Relaxed structures: P63/mmc MoS2(0001) on Fm-3m BaS(100)

12 cells of MoS2(0001) on 5 of BaS(100), with [11-20] along [001]; the film is strained by +0.6% and −3.2% in the plane and +1.3% along its normal. The learned potential PET-MAD placed the film on the substrate, for up to three pairs of terminations. DFT then relaxed up to 6 Å on each side of the interface, with the rest of the substrate held and the rest of the film rigid, and the same atoms of each slab alone.

The interface (30 Ba, 48 Mo and 126 S atoms), relaxed in r2SCAN+rVV10:
204
Lattice="4.517 4.517 0 -13.551 9.034 0 0 0 56" pbc="T T F"
S 0.002 0.002 7.502
Ba -2.255 2.259 7.496
S -4.515 4.519 7.502
S 0.002 4.519 7.502
Ba -6.772 6.776 7.496
Ba -2.255 6.776 7.496
S -9.032 9.036 7.502
S -4.515 9.036 7.502
Ba -11.289 11.293 7.496
Ba -6.772 11.293 7.496
Ba 0.004 0.004 10.636
S -2.257 2.264 10.628
S 2.26 2.264 10.628
Ba -4.513 4.521 10.636
Ba 0.004 4.521 10.636
S -6.774 6.781 10.628
S -2.257 6.781 10.628
Ba -9.03 9.038 10.636
Ba -4.513 9.038 10.636
S -6.774 11.298 10.628
S 0 0 13.845
Ba -2.259 2.259 13.845
Ba 2.259 2.259 13.845
S -4.517 4.517 13.845
S 0 4.517 13.845
Ba -6.776 6.776 13.845
Ba -2.259 6.776 13.845
S -9.034 9.034 13.845
S -4.517 9.034 13.845
Ba -6.776 11.293 13.845
Ba 0 0 17.039
S -2.259 2.259 17.039
S 2.259 2.259 17.039
Ba -4.517 4.517 17.039
Ba 0 4.517 17.039
S -6.776 6.776 17.039
S -2.259 6.776 17.039
Ba -9.034 9.034 17.039
Ba -4.517 9.034 17.039
S -6.776 11.293 17.039
Ba 2.259 2.258 20.243
Ba -6.775 6.775 20.236
S -4.515 9.032 20.236
S -0.001 0 20.25
Ba -2.262 2.262 20.251
S -4.518 4.517 20.277
S 0.001 4.515 20.268
Ba -2.251 6.767 20.259
S -9.034 9.033 20.278
Ba -6.779 11.295 20.256
Ba -0.011 0.011 23.409
S -2.255 2.254 23.375
S 2.252 2.265 23.367
S -6.771 6.771 23.362
S -2.254 6.769 23.397
Ba -4.514 9.03 23.374
S -6.78 11.295 23.387
Ba -4.512 4.511 23.466
Ba 0.011 4.506 23.456
Ba -9.039 9.038 23.468
S -0.148 2.377 26.671
S -3.175 3.147 26.683
S 2.112 4.637 26.67
S -0.916 5.405 26.691
S -3.94 6.155 26.715
S -9.924 7.652 26.738
S -1.666 8.429 26.715
S -7.681 9.896 26.738
S -10.675 10.646 26.714
S -8.419 12.907 26.706
S -6.934 6.906 26.758
S -4.68 9.169 26.754
Mo -1.903 1.875 28.24
Mo 0.36 4.129 28.249
Mo 1.114 1.124 28.264
Mo 3.365 3.375 28.264
Mo -2.659 4.883 28.266
Mo -5.67 5.641 28.314
Mo -8.67 6.397 28.324
Mo -0.395 7.148 28.266
Mo -3.402 7.892 28.291
Mo -6.425 8.642 28.324
Mo -9.43 9.402 28.32
Mo -7.166 11.655 28.289
S -0.161 2.388 29.817
S -3.157 3.129 29.827
S 2.101 4.65 29.817
S -0.9 5.388 29.824
S -8.444 12.932 29.837
S -3.902 6.139 29.859
S -6.925 6.897 29.9
S -9.952 7.656 29.882
S -1.65 8.391 29.859
S -4.661 9.15 29.877
S -7.684 9.924 29.881
S -10.71 10.681 29.855
S -1.888 1.858 32.971
S 0.371 4.116 32.971
S -2.64 4.869 32.971
S -5.652 5.622 32.971
S -8.663 6.375 32.971
S -0.382 7.128 32.971
S -3.393 7.88 32.971
S -6.405 8.633 32.971
S -9.416 9.386 32.971
S -12.427 10.139 32.971
S -7.157 11.645 32.971
S -10.169 12.397 32.971
Mo -0.139 2.367 34.538
Mo -3.15 3.12 34.538
Mo 2.12 4.625 34.538
Mo -0.892 5.378 34.538
Mo -3.903 6.131 34.538
Mo -6.914 6.884 34.538
Mo -9.926 7.637 34.538
Mo -1.644 8.389 34.538
Mo -4.656 9.142 34.538
Mo -7.667 9.895 34.538
Mo -10.678 10.648 34.538
Mo -8.42 12.906 34.538
S -1.888 1.857 36.106
S 0.371 4.116 36.106
S -2.641 4.869 36.106
S -5.652 5.621 36.106
S -8.663 6.374 36.106
S -0.382 7.127 36.106
S -3.393 7.88 36.106
S -6.405 8.633 36.106
S -9.416 9.386 36.106
S -12.427 10.138 36.106
S -7.158 11.644 36.106
S -10.169 12.397 36.106
S -0.133 2.362 39.253
S -3.145 3.114 39.253
S 2.125 4.62 39.253
S -0.886 5.373 39.253
S -3.897 6.126 39.253
S -6.909 6.879 39.253
S -9.92 7.631 39.253
S -1.639 8.384 39.253
S -4.65 9.137 39.253
S -7.662 9.89 39.253
S -10.673 10.643 39.253
S -8.414 12.901 39.253
Mo -1.883 1.851 40.82
Mo 0.376 4.11 40.82
Mo -2.636 4.863 40.82
Mo -5.647 5.616 40.82
Mo -8.658 6.368 40.82
Mo -0.377 7.121 40.82
Mo -3.389 7.874 40.82
Mo -6.4 8.627 40.82
Mo -9.411 9.38 40.82
Mo -12.423 10.133 40.82
Mo -7.153 11.638 40.82
Mo -10.164 12.391 40.82
S -0.133 2.362 42.387
S -3.145 3.115 42.387
S 2.125 4.621 42.387
S -0.886 5.374 42.387
S -3.897 6.126 42.387
S -6.909 6.879 42.387
S -9.92 7.632 42.387
S -1.639 8.385 42.387
S -4.65 9.138 42.387
S -7.662 9.891 42.387
S -10.673 10.643 42.387
S -8.414 12.902 42.387
S -1.882 1.85 45.434
S 0.377 4.108 45.434
S -2.635 4.861 45.434
S -5.646 5.614 45.434
S -8.657 6.367 45.434
S -0.376 7.12 45.434
S -3.387 7.872 45.434
S -6.399 8.625 45.434
S -9.41 9.378 45.434
S -12.421 10.131 45.434
S -7.152 11.637 45.434
S -10.163 12.389 45.434
Mo -0.134 2.358 47.001
Mo -3.145 3.111 47.001
Mo 2.125 4.617 47.001
Mo -0.886 5.37 47.001
Mo -3.898 6.122 47.001
Mo -6.909 6.875 47.001
Mo -9.92 7.628 47.001
Mo -1.639 8.381 47.001
Mo -4.651 9.134 47.001
Mo -7.662 9.886 47.001
Mo -10.673 10.639 47.001
Mo -8.415 12.898 47.001
S -1.882 1.85 48.568
S 0.377 4.108 48.568
S -2.635 4.861 48.568
S -5.646 5.614 48.568
S -8.657 6.367 48.568
S -0.376 7.12 48.568
S -3.387 7.872 48.568
S -6.399 8.625 48.568
S -9.41 9.378 48.568
S -12.421 10.131 48.568
S -7.152 11.637 48.568
S -10.163 12.389 48.568

The strained slab of P63/mmc MoS2(0001) alone (48 Mo and 96 S atoms), relaxed in r2SCAN+rVV10:
144
Lattice="4.517 4.517 0 -13.551 9.034 0 0 0 35.84" pbc="T T F"
S -0.143 2.374 7.031
S -3.155 3.127 7.031
S 2.115 4.633 7.031
S -0.896 5.385 7.031
S -3.908 6.138 7.031
S -6.919 6.891 7.031
S -9.93 7.644 7.031
S -1.649 8.397 7.031
S -4.66 9.149 7.031
S -7.672 9.902 7.031
S -10.683 10.655 7.031
S -8.424 12.914 7.031
Mo -1.893 1.863 8.597
Mo 0.365 4.121 8.598
Mo -2.646 4.874 8.597
Mo -5.658 5.627 8.597
Mo -8.669 6.38 8.597
Mo -0.388 7.133 8.597
Mo -3.399 7.885 8.597
Mo -6.41 8.638 8.597
Mo -9.422 9.391 8.598
Mo -12.433 10.144 8.597
Mo -7.163 11.649 8.597
Mo -10.174 12.402 8.597
S -0.144 2.375 10.164
S -3.155 3.128 10.164
S 2.115 4.633 10.164
S -0.897 5.386 10.164
S -3.908 6.139 10.164
S -6.92 6.893 10.163
S -9.931 7.645 10.164
S -1.65 8.398 10.164
S -4.661 9.151 10.163
S -7.672 9.903 10.164
S -10.684 10.656 10.164
S -8.425 12.915 10.163
S -1.889 1.859 13.213
S 0.369 4.117 13.213
S -2.642 4.87 13.213
S -5.654 5.623 13.213
S -8.665 6.376 13.213
S -0.384 7.129 13.213
S -3.395 7.882 13.213
S -6.406 8.634 13.213
S -9.418 9.387 13.213
S -12.429 10.14 13.213
S -7.159 11.646 13.213
S -10.171 12.399 13.213
Mo -0.14 2.368 14.78
Mo -3.152 3.121 14.78
Mo 2.118 4.627 14.78
Mo -0.893 5.379 14.78
Mo -3.905 6.132 14.78
Mo -6.916 6.885 14.78
Mo -9.927 7.638 14.78
Mo -1.646 8.391 14.78
Mo -4.658 9.144 14.78
Mo -7.669 9.896 14.78
Mo -10.68 10.649 14.78
Mo -8.422 12.908 14.78
S -1.889 1.859 16.347
S 0.369 4.117 16.347
S -2.642 4.87 16.347
S -5.654 5.623 16.347
S -8.665 6.375 16.347
S -0.384 7.128 16.347
S -3.395 7.881 16.347
S -6.406 8.634 16.347
S -9.418 9.387 16.347
S -12.429 10.14 16.347
S -7.159 11.645 16.347
S -10.171 12.398 16.347
S -0.135 2.363 19.494
S -3.146 3.116 19.494
S 2.124 4.621 19.494
S -0.888 5.374 19.494
S -3.899 6.127 19.494
S -6.91 6.88 19.494
S -9.922 7.633 19.494
S -1.641 8.386 19.494
S -4.652 9.138 19.494
S -7.663 9.891 19.494
S -10.675 10.644 19.494
S -8.416 12.902 19.494
Mo -1.885 1.853 21.062
Mo 0.374 4.111 21.062
Mo -2.637 4.864 21.062
Mo -5.649 5.617 21.062
Mo -8.66 6.37 21.062
Mo -0.379 7.122 21.062
Mo -3.39 7.875 21.062
Mo -6.402 8.628 21.062
Mo -9.413 9.381 21.062
Mo -12.424 10.134 21.062
Mo -7.154 11.639 21.062
Mo -10.166 12.392 21.062
S -0.135 2.364 22.629
S -3.146 3.116 22.629
S 2.123 4.622 22.629
S -0.888 5.375 22.629
S -3.899 6.128 22.629
S -6.911 6.88 22.629
S -9.922 7.633 22.629
S -1.641 8.386 22.629
S -4.652 9.139 22.629
S -7.663 9.892 22.629
S -10.675 10.645 22.629
S -8.416 12.903 22.629
S -1.883 1.851 25.675
S 0.375 4.109 25.675
S -2.636 4.862 25.675
S -5.648 5.615 25.675
S -8.659 6.368 25.675
S -0.378 7.121 25.675
S -3.389 7.874 25.675
S -6.4 8.627 25.675
S -9.412 9.379 25.675
S -12.423 10.132 25.675
S -7.153 11.638 25.675
S -10.165 12.391 25.675
Mo -0.135 2.359 27.242
Mo -3.147 3.112 27.242
Mo 2.123 4.618 27.242
Mo -0.888 5.371 27.242
Mo -3.9 6.123 27.242
Mo -6.911 6.876 27.242
Mo -9.922 7.629 27.242
Mo -1.641 8.382 27.242
Mo -4.652 9.135 27.242
Mo -7.664 9.888 27.242
Mo -10.675 10.64 27.242
Mo -8.417 12.899 27.242
S -1.883 1.851 28.809
S 0.375 4.109 28.809
S -2.636 4.862 28.809
S -5.648 5.615 28.809
S -8.659 6.368 28.809
S -0.378 7.121 28.809
S -3.389 7.874 28.809
S -6.4 8.627 28.809
S -9.412 9.379 28.809
S -12.423 10.132 28.809
S -7.153 11.638 28.809
S -10.165 12.391 28.809
